Relaxed structures from a DFT study of In on Si's site at the perfect screw dislocation in Si (Fd-3m)

They can include metastable forms and reference structures, such as a clean host or a free molecule. Learned potentials proposed many of the starting structures, and made any amorphous part.

The defect in the dipole's cell (InSi575, net moment 0.8 μB), relaxed in r2SCAN:
576
Lattice="20.3435 -18.8596 1.9249 19.8426 18.8596 -1.9245 0 0 15.3992" pbc="T T T"
Si 28.892 9.812 -0.955
Si 13.285 8.961 -0.69
Si 26.657 9.071 -0.735
Si 13.279 6.606 -0.626
Si 15.503 9.773 -0.553
Si 24.411 13.011 -0.576
Si 17.763 5.877 -0.464
Si 24.441 5.923 -0.535
Si 19.982 6.683 -0.454
Si 19.973 9.04 -0.495
Si 22.195 9.845 -0.538
Si 15.502 12.133 -0.521
Si 22.188 12.204 -0.485
Si 17.72 12.935 -0.444
Si 17.79 3.522 -0.324
Si 17.698 15.291 -0.312
Si 19.91 16.106 -0.29
Si 13.567 -0.453 0.046
Si 15.731 0.362 -0.032
Si 39.075 0.388 0.018
Si 19.859 18.457 -0.036
Si 5.596 0.441 0.081
Si 24.648 -3.503 0.39
Si 13.502 -2.813 0.359
Si 28.78 0.538 0.396
Si 5.486 2.785 0.359
Si 34.53 3.474 0.399
Si 26.869 -2.697 0.53
Si 32.315 2.651 0.533
Si 11.317 -3.703 0.644
Si 7.717 3.508 0.608
Si 11.306 -6.022 0.72
Si 7.71 5.882 0.703
Si 29.149 -6.672 0.836
Si 30.018 6.668 0.848
Si 30.022 9.027 0.923
Si 9.054 -6.688 1.044
Si 9.925 6.649 1.049
Si 9.927 9.012 0.969
Si 31.371 -5.927 1.196
Si 27.755 3.686 1.246
Si 27.764 6.005 1.171
Si 12.165 9.747 1.197
Si 25.545 9.852 1.236
Si 31.362 -3.56 1.292
Si 12.203 2.676 1.348
Si 14.411 5.839 1.343
Si 25.543 12.216 1.299
Si 6.762 -2.665 1.379
Si 16.631 6.645 1.437
Si 23.324 6.707 1.4
Si 16.625 9.003 1.387
Si 23.318 9.065 1.37
Si 18.846 9.806 1.429
Si 14.382 12.908 1.397
Si 4.543 -3.486 1.5
Si 33.586 -2.806 1.539
Si 25.569 2.792 1.526
Si 14.424 3.482 1.49
Si 21.104 5.904 1.478
Si 18.838 12.162 1.474
Si 21.056 12.968 1.463
Si 10.284 -0.551 1.602
Si 18.914 2.736 1.634
Si 21.125 3.547 1.61
Si 21.028 15.322 1.605
Si 33.508 -0.458 1.85
Si 25.497 0.431 1.833
Si 23.332 -0.381 1.912
Si 2.203 0.418 1.91
Si 12.402 0.352 1.881
Si 18.982 0.385 1.897
Si 35.723 0.358 1.93
Si 16.777 -0.431 1.95
Si 6.677 -0.34 2.027
Si 19.162 -16.119 2.185
Si 21.371 -15.303 2.204
Si 21.279 -3.539 2.205
Si 16.83 -2.784 2.184
Si 23.489 -2.723 2.25
Si 21.351 -12.948 2.335
Si 19.089 -6.699 2.338
Si 21.308 -5.893 2.347
Si 14.618 -3.588 2.289
Si 35.662 2.704 2.274
Si 4.362 3.575 2.286
Si 16.885 -12.217 2.377
Si 23.569 -12.146 2.409
Si 16.878 -9.859 2.426
Si 23.568 -9.788 2.44
Si 19.099 -9.055 2.382
Si 14.63 -5.943 2.421
Si 14.663 -13.023 2.471
Si 25.793 -6.626 2.51
Si 10.152 -2.774 2.511
Si 12.414 -9.09 2.626
Si 25.788 -8.981 2.577
Si 12.416 -6.741 2.632
Si 28.042 -3.491 2.576
Si 31.154 3.486 2.569
Si 28.031 -5.861 2.699
Si 8.813 2.866 2.655
Si 31.152 5.85 2.702
Si 8.71 0.56 2.931
Si 28.776 0.583 2.876
Si 28.893 9.829 2.901
Si 7.934 -5.868 3.036
Si 11.06 5.846 3.041
Si 32.514 -6.764 3.116
Si 28.901 2.891 3.103
Si 26.659 9.081 3.141
Si 7.945 -3.498 3.155
Si 30.251 -2.772 3.221
Si 11.06 3.48 3.182
Si 13.287 6.623 3.229
Si 26.658 6.727 3.15
Si 13.284 8.981 3.164
Si 24.438 5.933 3.323
Si 15.505 9.777 3.299
Si 22.191 9.839 3.31
Si 15.5 12.135 3.333
Si 24.407 13.002 3.263
Si 24.452 3.577 3.448
Si 17.756 5.87 3.384
Si 19.976 6.677 3.393
Si 19.97 9.034 3.352
Si 22.186 12.196 3.362
Si 17.718 12.938 3.408
Si 34.713 -3.595 3.455
Si 3.394 -2.717 3.482
Si 15.563 2.698 3.472
Si 17.779 3.513 3.522
Si 17.695 15.295 3.545
Si 36.925 -2.787 3.557
Si 22.241 2.769 3.556
Si 19.906 16.107 3.565
Si 26.744 -0.339 3.724
Si 3.247 -0.377 3.822
Si 20.09 -0.403 3.85
Si 36.888 -0.433 3.802
Si 15.601 0.355 3.827
Si 22.275 0.418 3.819
Si 39.091 0.385 3.844
Si 19.845 18.458 3.834
Si 13.377 -0.459 3.929
Si 5.411 0.436 3.899
Si 32.501 0.355 3.876
Si 22.496 -16.092 4.103
Si 18.035 -15.344 4.144
Si 17.949 -3.569 4.123
Si 20.158 -2.755 4.099
Si 24.635 -3.487 4.237
Si 13.488 -2.803 4.208
Si 30.38 -0.549 4.151
Si 5.474 2.794 4.21
Si 18.01 -12.987 4.281
Si 24.689 -12.931 4.336
Si 20.23 -12.179 4.269
Si 20.222 -9.821 4.309
Si 15.754 -6.726 4.333
Si 22.438 -6.658 4.296
Si 17.972 -5.924 4.256
Si 34.521 3.486 4.258
Si 13.54 -12.241 4.44
Si 15.757 -9.083 4.367
Si 22.444 -9.017 4.35
Si 24.661 -5.85 4.392
Si 26.854 -2.667 4.356
Si 32.299 2.681 4.401
Si 26.911 -12.15 4.506
Si 13.539 -9.888 4.504
Si 26.912 -9.795 4.518
Si 11.257 -3.526 4.458
Si 7.658 3.683 4.494
Si 11.265 -5.9 4.556
Si 7.67 6.002 4.568
Si 29.149 -6.688 4.688
Si 30.018 6.656 4.692
Si 29.141 -9.046 4.764
Si 9.93 9.02 4.819
Si 30.02 9.018 4.767
Si 9.05 -6.667 4.903
Si 9.922 6.663 4.894
Si 31.401 -6.024 5.018
Si 27.793 5.911 5.033
Si 31.407 -3.702 5.092
Si 27.796 3.547 5.126
Si 12.163 9.76 5.061
Si 25.528 9.881 5.084
Si 6.772 -2.696 5.199
Si 12.213 2.647 5.227
Si 14.41 5.829 5.195
Si 16.627 8.999 5.238
Si 23.312 9.069 5.221
Si 25.528 12.232 5.153
Si 4.549 -3.501 5.337
Si 14.433 3.466 5.347
Si 21.096 5.909 5.327
Si 16.632 6.639 5.289
Si 23.314 6.712 5.252
Si 18.849 9.805 5.279
Si 18.843 12.163 5.323
Si 14.381 12.913 5.253
Si 21.063 12.971 5.312
Si 33.594 -2.814 5.384
Si 25.572 2.789 5.375
Si 8.69 0.531 5.453
Si 18.905 2.738 5.48
Si 21.116 3.554 5.458
Si 21.039 15.329 5.453
Si 25.646 0.44 5.648
Si 33.658 -0.455 5.713
Si 6.572 -0.372 5.734
Si 23.432 -0.374 5.749
Si 18.959 0.385 5.724
Si 16.772 -0.435 5.754
Si 2.205 0.415 5.807
Si 35.827 0.358 5.779
Si 12.299 0.323 5.877
Si 19.168 -16.124 6.031
Si 16.823 -2.785 6.025
Si 21.379 -15.314 6.05
Si 14.613 -3.593 6.134
Si 21.283 -3.532 6.057
Si 23.495 -2.717 6.106
Si 35.675 2.7 6.116
Si 4.359 3.573 6.141
Si 21.355 -12.958 6.183
Si 16.884 -12.213 6.229
Si 19.099 -9.051 6.234
Si 19.091 -6.695 6.191
Si 21.309 -5.888 6.198
Si 14.662 -13.015 6.33
Si 23.573 -12.155 6.258
Si 16.878 -9.855 6.278
Si 23.566 -9.799 6.288
Si 14.63 -5.948 6.262
Si 12.408 -9.088 6.447
Si 25.792 -9.017 6.42
Si 12.408 -6.731 6.434
Si 25.785 -6.655 6.354
Si 28.005 -3.507 6.397
Si 8.821 2.754 6.362
Si 31.122 3.481 6.44
Si 28.01 -5.874 6.541
Si 10.162 -2.883 6.505
Si 31.135 5.851 6.558
Si 30.353 -0.582 6.668
Si 28.891 9.818 6.746
Si 10.266 -0.577 6.782
Si 7.917 -5.862 6.895
Si 30.251 -2.894 6.934
Si 11.042 5.845 6.885
Si 32.51 -6.75 6.994
Si 7.915 -3.497 7.034
Si 11.029 3.477 7.005
Si 26.645 6.748 6.955
Si 13.284 8.965 7.012
Si 26.651 9.091 6.965
Si 28.897 2.786 7.055
Si 13.279 6.609 7.075
Si 15.503 9.773 7.148
Si 24.411 13.01 7.126
Si 17.764 5.877 7.238
Si 24.436 5.932 7.165
Si 19.982 6.683 7.249
Si 19.973 9.04 7.206
Si 22.195 9.845 7.164
Si 15.501 12.132 7.182
Si 22.188 12.204 7.216
Si 34.704 -3.59 7.313
Si 3.413 -2.72 7.325
Si 15.581 2.705 7.332
Si 24.449 3.577 7.295
Si 17.72 12.934 7.256
Si 36.917 -2.785 7.414
Si 22.236 2.77 7.398
Si 17.791 3.522 7.379
Si 17.698 15.29 7.391
Si 19.909 16.105 7.41
Si 32.388 0.318 7.586
Si 22.266 0.416 7.625
Si 13.568 -0.452 7.748
Si 3.374 -0.376 7.683
Si 20.066 -0.403 7.678
Si 26.624 -0.39 7.669
Si 36.89 -0.434 7.685
Si 15.733 0.363 7.671
Si 39.074 0.386 7.707
Si 19.851 18.457 7.661
Si 5.598 0.441 7.782
Si 20.152 -2.753 7.947
Si 28.724 0.558 7.907
Si 22.492 -16.092 7.963
Si 18.041 -15.341 7.988
Si 17.941 -3.564 7.971
Si 18.014 -12.986 8.127
Si 20.231 -12.181 8.114
Si 22.433 -6.667 8.145
Si 17.965 -5.921 8.106
Si 24.632 -3.511 8.085
Si 13.503 -2.811 8.06
Si 5.487 2.785 8.059
Si 34.522 3.468 8.095
Si 24.69 -12.932 8.195
Si 20.222 -9.825 8.156
Si 15.752 -9.082 8.217
Si 22.441 -9.023 8.198
Si 15.746 -6.724 8.184
Si 24.653 -5.87 8.237
Si 26.848 -2.712 8.224
Si 32.301 2.646 8.222
Si 13.525 -12.231 8.292
Si 11.318 -3.7 8.344
Si 7.718 3.509 8.309
Si 26.905 -12.133 8.404
Si 13.524 -9.865 8.352
Si 26.907 -9.783 8.395
Si 11.306 -6.019 8.419
Si 7.711 5.884 8.403
Si 29.144 -6.679 8.532
Si 30.018 6.673 8.549
Si 29.143 -9.041 8.614
Si 30.024 9.032 8.622
Si 9.054 -6.684 8.745
Si 9.925 6.652 8.749
Si 9.926 9.016 8.669
Si 31.37 -5.933 8.865
Si 27.748 3.714 8.933
Si 27.759 6.027 8.86
Si 12.16 9.762 8.894
Si 25.546 9.853 8.943
Si 31.356 -3.574 8.96
Si 12.203 2.678 9.049
Si 14.41 5.843 9.045
Si 25.543 12.217 9.003
Si 6.762 -2.665 9.079
Si 16.632 6.645 9.138
Si 23.325 6.708 9.104
Si 16.625 9.003 9.089
Si 23.318 9.066 9.072
Si 18.846 9.807 9.131
Si 14.377 12.916 9.095
Si 4.543 -3.486 9.201
Si 33.573 -2.8 9.238
Si 25.57 2.793 9.219
Si 14.424 3.485 9.192
Si 21.105 5.904 9.18
Si 18.837 12.163 9.176
Si 21.055 12.968 9.164
Si 10.284 -0.55 9.303
Si 18.916 2.736 9.336
Si 21.128 3.547 9.314
Si 21.026 15.323 9.306
Si 33.498 -0.448 9.523
Si 25.478 0.43 9.513
Si 23.316 -0.384 9.6
Si 2.197 0.416 9.609
Si 12.402 0.353 9.583
Si 18.985 0.386 9.604
Si 35.717 0.358 9.605
Si 16.779 -0.431 9.654
Si 6.676 -0.34 9.729
Si 19.161 -16.123 9.883
Si 21.369 -15.308 9.903
Si 21.278 -3.54 9.904
Si 16.831 -2.784 9.885
Si 23.488 -2.724 9.95
Si 21.346 -12.954 10.034
Si 19.089 -6.7 10.038
Si 21.306 -5.894 10.047
Si 14.619 -3.588 9.99
Si 35.658 2.706 9.971
Si 4.361 3.574 9.986
Si 16.881 -12.22 10.075
Si 23.563 -12.155 10.108
Si 16.876 -9.861 10.125
Si 23.558 -9.801 10.139
Si 19.097 -9.057 10.082
Si 14.632 -5.943 10.121
Si 14.658 -13.027 10.169
Si 25.772 -6.656 10.207
Si 10.153 -2.774 10.212
Si 12.415 -9.088 10.324
Si 25.774 -9.003 10.277
Si 12.417 -6.74 10.331
Si 28.005 -3.554 10.254
Si 31.155 3.479 10.262
Si 27.999 -5.901 10.393
Si 28.7 0.618 10.351
Si 8.812 2.867 10.355
Si 31.156 5.844 10.399
Si 8.71 0.561 10.632
Si 28.895 9.826 10.603
Si 7.934 -5.867 10.737
Si 11.059 5.849 10.742
Si 32.505 -6.745 10.812
Si 28.897 2.88 10.765
Si 26.663 9.072 10.846
Si 7.945 -3.498 10.856
Si 30.202 -2.889 10.854
Si 11.06 3.482 10.882
Si 13.284 6.632 10.929
Si 26.667 6.714 10.858
Si 13.278 8.994 10.865
Si 24.443 5.929 11.024
Si 15.503 9.782 10.998
Si 22.192 9.838 11.012
Si 15.495 12.14 11.031
Si 24.407 13.001 10.966
Si 24.463 3.573 11.148
Si 17.757 5.869 11.085
Si 19.977 6.677 11.095
Si 19.97 9.034 11.053
Si 22.186 12.196 11.063
Si 17.715 12.943 11.108
Si 34.704 -3.586 11.154
Si 3.393 -2.717 11.183
Si 15.564 2.697 11.172
Si 17.78 3.512 11.223
Si 17.69 15.3 11.243
Si 36.919 -2.783 11.255
Si 22.251 2.766 11.258
Si 19.902 16.109 11.265
Si 26.749 -0.336 11.373
Si 3.242 -0.377 11.523
Si 36.871 -0.429 11.496
Si 15.603 0.355 11.529
Si 22.295 0.415 11.526
Si 39.079 0.385 11.54
Si 19.834 18.46 11.533
Si 13.378 -0.459 11.63
Si 20.104 -0.401 11.555
Si 5.407 0.436 11.6
Si 32.626 0.438 11.565
Si 22.495 -16.094 11.803
Si 18.032 -15.343 11.839
Si 17.953 -3.568 11.824
Si 20.164 -2.753 11.801
Si 24.65 -3.483 11.933
Si 13.489 -2.804 11.908
In 30.324 -0.515 11.925
Si 5.473 2.794 11.911
Si 18.011 -12.985 11.979
Si 24.688 -12.932 12.036
Si 20.23 -12.178 11.968
Si 20.223 -9.82 12.009
Si 22.445 -9.016 12.05
Si 15.756 -6.724 12.033
Si 22.441 -6.655 11.997
Si 17.974 -5.923 11.957
Si 26.873 -2.661 12.041
Si 34.543 3.526 11.957
Si 13.543 -12.24 12.14
Si 15.759 -9.081 12.066
Si 24.664 -5.848 12.09
Si 32.34 2.721 12.095
Si 26.91 -12.151 12.207
Si 13.541 -9.887 12.202
Si 26.91 -9.797 12.219
Si 11.257 -3.527 12.158
Si 7.657 3.684 12.195
Si 11.266 -5.902 12.256
Si 7.67 6.002 12.269
Si 29.145 -6.687 12.386
Si 30.025 6.644 12.392
Si 29.139 -9.045 12.466
Si 9.93 9.024 12.521
Si 30.021 9.009 12.467
Si 9.051 -6.67 12.604
Si 9.922 6.666 12.595
Si 31.397 -6.016 12.727
Si 27.811 5.871 12.734
Si 31.384 -3.691 12.782
Si 27.822 3.492 12.834
Si 12.161 9.77 12.769
Si 25.531 9.873 12.787
Si 6.771 -2.697 12.899
Si 12.213 2.647 12.925
Si 14.409 5.831 12.891
Si 16.626 9.001 12.936
Si 23.314 9.065 12.922
Si 25.53 12.226 12.854
Si 4.549 -3.502 13.038
Si 14.432 3.468 13.044
Si 21.099 5.906 13.028
Si 16.631 6.641 12.987
Si 23.317 6.707 12.953
Si 18.848 9.806 12.978
Si 18.841 12.165 13.02
Si 14.379 12.919 12.952
Si 21.061 12.973 13.011
Si 33.576 -2.799 13.074
Si 25.587 2.782 13.076
Si 8.689 0.531 13.152
Si 18.909 2.737 13.18
Si 21.121 3.551 13.158
Si 21.038 15.33 13.151
Si 25.704 0.438 13.346
Si 6.571 -0.373 13.433
Si 33.671 -0.439 13.422
Si 18.967 0.384 13.426
Si 16.778 -0.435 13.455
Si 23.475 -0.374 13.453
Si 2.197 0.416 13.507
Si 35.836 0.359 13.493
Si 12.297 0.322 13.576
Si 19.164 -16.123 13.729
Si 21.376 -15.313 13.749
Si 16.824 -2.786 13.725
Si 14.614 -3.595 13.834
Si 21.295 -3.527 13.758
Si 23.513 -2.716 13.805
Si 35.678 2.704 13.815
Si 4.358 3.575 13.841
Si 21.355 -12.957 13.882
Si 16.899 -12.194 13.928
Si 19.106 -9.042 13.934
Si 19.098 -6.687 13.891
Si 21.317 -5.882 13.899
Si 14.683 -12.987 14.032
Si 23.574 -12.153 13.958
Si 16.887 -9.841 13.978
Si 23.568 -9.796 13.988
Si 14.631 -5.95 13.961
Si 12.408 -9.092 14.147
Si 25.794 -9.013 14.12
Si 12.408 -6.734 14.133
Si 25.791 -6.649 14.053
Si 28.021 -3.495 14.096
Si 8.821 2.753 14.062
Si 31.137 3.47 14.142
Si 28.016 -5.862 14.242
Si 10.162 -2.884 14.204
Si 31.142 5.841 14.26
Si 10.264 -0.579 14.48
Si 7.917 -5.864 14.595
Si 30.375 -0.577 14.568
Si 11.042 5.843 14.584
Si 32.505 -6.736 14.706
Si 7.915 -3.498 14.733
Si 30.265 -2.892 14.667
Si 11.029 3.476 14.704
Si 26.657 6.721 14.654
Si 28.927 2.736 14.79
Si 34.698 -3.582 14.998
Si 3.412 -2.718 15.025
Si 15.581 2.704 15.029
Si 24.455 3.567 14.994
Si 36.914 -2.781 15.113
Si 22.241 2.766 15.098
Si 32.423 0.321 15.327
Si 22.29 0.412 15.326
Si 3.372 -0.375 15.38
Si 20.082 -0.402 15.379
Si 26.679 -0.372 15.405
Si 36.891 -0.431 15.399
Si 20.156 -2.752 15.645
Si 22.489 -16.09 15.663
Si 18.043 -15.336 15.689
Si 17.944 -3.563 15.67
Si 18.018 -12.981 15.827
Si 20.235 -12.176 15.815
Si 22.441 -6.661 15.846
Si 17.966 -5.919 15.806
Si 24.69 -12.929 15.895
Si 20.226 -9.82 15.857
Si 15.754 -9.08 15.918
Si 22.447 -9.017 15.898
Si 15.747 -6.722 15.885
Si 24.663 -5.861 15.938
Si 13.53 -12.228 15.994
Si 26.905 -12.129 16.104
Si 13.525 -9.864 16.053
Si 26.91 -9.779 16.095
Si 29.145 -9.035 16.317
